Relaxed structures: P2/c MgWO4(010) on F-43m BAs(110)

2 cells of MgWO4(010) on 3 of BAs(110), with [100] along [001]; the film is strained by +3.5% and +2.5% in the plane and −2.1% along its normal. The learned potential PET-MAD placed the film on the substrate, for up to three pairs of terminations. DFT then relaxed up to 6 Å on each side of the interface, with the rest of the substrate held and the rest of the film rigid, and the same atoms of each slab alone.

The interface (42 As, 42 B, 16 Mg, 64 O and 16 W atoms), relaxed in r2SCAN+rVV10:
180
Lattice="0 4.7805 0 -10.1409 0 0 0 0 60.48" pbc="T T F"
As -6.764 1.116 7.673
As -3.384 1.116 7.673
As -0.003 1.116 7.673
B -8.454 2.119 8.2
B -5.073 2.119 8.2
B -1.693 2.119 8.2
As -8.451 3.611 9.514
As -5.071 3.611 9.514
As -1.69 3.611 9.514
B -6.762 4.776 9.499
B -3.381 4.776 9.499
B -0.001 4.776 9.499
As -10.138 1.188 11.201
As -6.758 1.188 11.201
As -3.378 1.188 11.201
B -8.448 2.383 11.217
B -5.068 2.383 11.217
B -1.688 2.383 11.217
B -6.761 0 12.893
B -3.38 0 12.893
B 0 0 12.893
As -8.451 3.585 12.893
As -5.07 3.585 12.893
As -1.69 3.585 12.893
As -6.761 1.195 14.583
As -3.38 1.195 14.583
As 0 1.195 14.583
B -8.451 2.39 14.583
B -5.07 2.39 14.583
B -1.69 2.39 14.583
B -6.761 0 16.273
B -3.38 0 16.273
B 0 0 16.273
As -8.451 3.585 16.273
As -5.07 3.585 16.273
As -1.69 3.585 16.273
As -6.761 1.195 17.963
As -3.38 1.195 17.963
As 0 1.195 17.963
B -8.451 2.39 17.963
B -5.07 2.39 17.963
B -1.69 2.39 17.963
B -6.761 0 19.653
B -3.38 0 19.653
B 0 0 19.653
As -8.451 3.585 19.653
As -5.07 3.585 19.653
As -1.69 3.585 19.653
As -6.761 1.195 21.343
As -3.38 1.195 21.343
As 0 1.195 21.343
B -8.451 2.39 21.343
B -5.07 2.39 21.343
B -1.69 2.39 21.343
B -6.761 0 23.034
B -3.38 0 23.034
B 0 0 23.034
As -8.451 3.585 23.034
As -5.07 3.585 23.034
As -1.69 3.585 23.034
As -6.761 1.195 24.724
As -3.38 1.195 24.724
As 0 1.195 24.724
B -8.451 2.39 24.724
B -5.07 2.39 24.724
B -1.69 2.39 24.724
As -8.457 3.593 26.377
As -5.047 3.582 26.423
As -1.708 3.575 26.438
B -6.748 4.759 26.382
B -0.015 4.76 26.384
B -3.377 0.016 26.463
As -6.758 1.254 28.036
B -8.464 2.372 28.003
As -0.004 1.217 28.064
B -5.058 2.393 28.116
B -1.696 2.372 28.139
As -3.382 1.176 28.235
B -6.782 4.546 29.311
B -10.107 4.509 29.371
As -8.427 3.486 29.765
As -5.151 3.531 29.868
As -1.634 3.51 29.919
B -3.374 4.691 29.998
O -3.313 0.412 31.354
O -9.355 1.873 31.997
O -7.648 4.49 32.14
O -4.252 2.571 32.417
Mg -0.698 3.062 32.433
Mg -6.086 3.338 32.495
W -3.581 1.101 33.045
W -8.522 0.848 33.159
O -1.847 1.802 33.407
O -5.131 0.036 33.452
O -10.094 4.522 33.525
O -7.023 1.954 33.593
O -2.547 4.575 34.564
O -9.554 1.819 34.742
O -4.397 1.863 34.824
O -7.559 4.612 34.809
W -0.982 0.758 35.092
W -6 0.85 35.175
Mg -8.555 3.197 35.937
Mg -3.462 3.258 35.938
O -1.717 2.002 36.161
O -0.259 4.336 36.21
O -5.253 4.389 36.229
O -6.744 2.074 36.259
O -9.27 2.04 37.567
O -4.199 2.04 37.567
O -7.834 4.382 37.569
O -2.764 4.382 37.569
Mg -6.018 3.208 37.854
Mg -0.948 3.208 37.854
W -8.555 0.82 38.67
W -3.484 0.82 38.67
O -6.968 1.837 39.067
O -1.898 1.837 39.067
O -5.07 4.583 39.062
O 0.001 4.583 39.062
O -9.502 1.835 40.279
O -4.432 1.835 40.279
O -7.606 4.583 40.28
O -2.535 4.583 40.28
W -6.019 0.819 40.673
W -0.949 0.819 40.673
Mg -8.553 3.208 41.49
Mg -3.482 3.208 41.49
O -6.734 2.039 41.777
O -1.663 2.039 41.777
O -5.299 4.382 41.775
O -0.228 4.382 41.775
O -9.27 2.04 43.102
O -4.199 2.04 43.102
O -7.834 4.382 43.103
O -2.764 4.382 43.103
Mg -6.018 3.208 43.389
Mg -0.948 3.208 43.389
W -8.555 0.82 44.205
W -3.484 0.82 44.205
O -6.968 1.837 44.602
O -1.898 1.837 44.602
O -5.07 4.583 44.597
O 0.001 4.583 44.597
O -9.502 1.835 45.814
O -4.432 1.835 45.814
O -7.606 4.583 45.815
O -2.535 4.583 45.815
W -6.019 0.819 46.208
W -0.949 0.819 46.208
Mg -8.553 3.208 47.024
Mg -3.482 3.208 47.024
O -6.734 2.039 47.312
O -1.663 2.039 47.312
O -5.299 4.382 47.31
O -0.228 4.382 47.31
O -9.296 2.045 48.631
O -4.226 2.045 48.631
O -7.809 4.377 48.633
O -2.738 4.377 48.633
Mg -6.019 3.209 48.946
Mg -0.948 3.209 48.946
W -8.554 0.821 49.708
W -3.483 0.821 49.708
O -7.013 1.847 50.149
O -1.942 1.847 50.149
O -10.099 4.578 50.146
O -5.029 4.578 50.146
O -9.555 1.855 51.342
O -4.484 1.855 51.342
O -7.556 4.567 51.342
O -2.485 4.567 51.342
W -6.018 0.819 51.829
W -0.948 0.819 51.829
Mg -8.553 3.209 52.289
Mg -3.482 3.209 52.289
O -6.91 1.965 52.855
O -1.84 1.965 52.855
O -5.122 4.454 52.853
O -0.051 4.454 52.853

The strained slab of P2/c MgWO4(010) alone (16 Mg, 64 O and 16 W atoms), relaxed in r2SCAN+rVV10:
96
Lattice="0 4.7805 0 -10.1409 0 0 0 0 34.56" pbc="T T F"
O -9.43 1.971 6.856
O -4.359 1.97 6.856
O -7.662 4.464 6.856
O -2.592 4.464 6.856
Mg -6.008 3.216 7.405
Mg -0.938 3.216 7.405
W -8.547 0.826 7.89
W -3.476 0.826 7.89
O -7.006 1.865 8.367
O -1.935 1.865 8.367
O -10.088 4.572 8.368
O -5.018 4.572 8.368
O -9.533 1.854 9.565
O -4.462 1.853 9.565
O -7.569 4.59 9.567
O -2.499 4.59 9.567
W -6.015 0.834 9.995
W -0.945 0.834 9.995
Mg -8.553 3.224 10.772
Mg -3.483 3.224 10.772
O -6.756 2.055 11.075
O -1.686 2.055 11.075
O -5.277 4.39 11.074
O -0.207 4.39 11.074
O -9.27 2.054 12.408
O -4.199 2.054 12.408
O -7.834 4.397 12.409
O -2.764 4.397 12.409
Mg -6.018 3.222 12.695
Mg -0.948 3.222 12.695
W -8.555 0.834 13.511
W -3.484 0.834 13.511
O -6.968 1.852 13.908
O -1.898 1.852 13.908
O -5.07 4.598 13.903
O 0.001 4.598 13.903
O -9.502 1.849 15.12
O -4.432 1.849 15.12
O -7.606 4.597 15.121
O -2.535 4.597 15.121
W -6.019 0.834 15.514
W -0.949 0.834 15.514
Mg -8.553 3.223 16.331
Mg -3.482 3.223 16.331
O -6.734 2.053 16.618
O -1.663 2.053 16.618
O -5.299 4.396 16.616
O -0.228 4.396 16.616
O -9.27 2.054 17.942
O -4.199 2.054 17.942
O -7.834 4.397 17.944
O -2.764 4.397 17.944
Mg -6.018 3.222 18.23
Mg -0.948 3.222 18.23
W -8.555 0.834 19.046
W -3.484 0.834 19.046
O -6.968 1.852 19.442
O -1.898 1.852 19.442
O -5.07 4.598 19.438
O 0.001 4.598 19.438
O -9.502 1.849 20.654
O -4.432 1.849 20.654
O -7.606 4.597 20.655
O -2.535 4.597 20.655
W -6.019 0.834 21.049
W -0.949 0.834 21.049
Mg -8.553 3.223 21.865
Mg -3.482 3.223 21.865
O -6.734 2.053 22.152
O -1.663 2.053 22.152
O -5.299 4.396 22.15
O -0.228 4.396 22.15
O -9.296 2.059 23.472
O -4.226 2.059 23.472
O -7.809 4.391 23.474
O -2.738 4.391 23.474
Mg -6.018 3.223 23.786
Mg -0.948 3.223 23.786
W -8.554 0.835 24.549
W -3.483 0.835 24.549
O -7.013 1.862 24.99
O -1.942 1.862 24.99
O -10.099 4.592 24.987
O -5.029 4.592 24.987
O -9.554 1.869 26.182
O -4.484 1.869 26.182
O -7.555 4.581 26.183
O -2.485 4.581 26.183
W -6.018 0.833 26.67
W -0.948 0.833 26.67
Mg -8.553 3.223 27.13
Mg -3.482 3.223 27.13
O -6.91 1.98 27.696
O -1.84 1.98 27.696
O -5.122 4.469 27.694
O -0.051 4.469 27.694
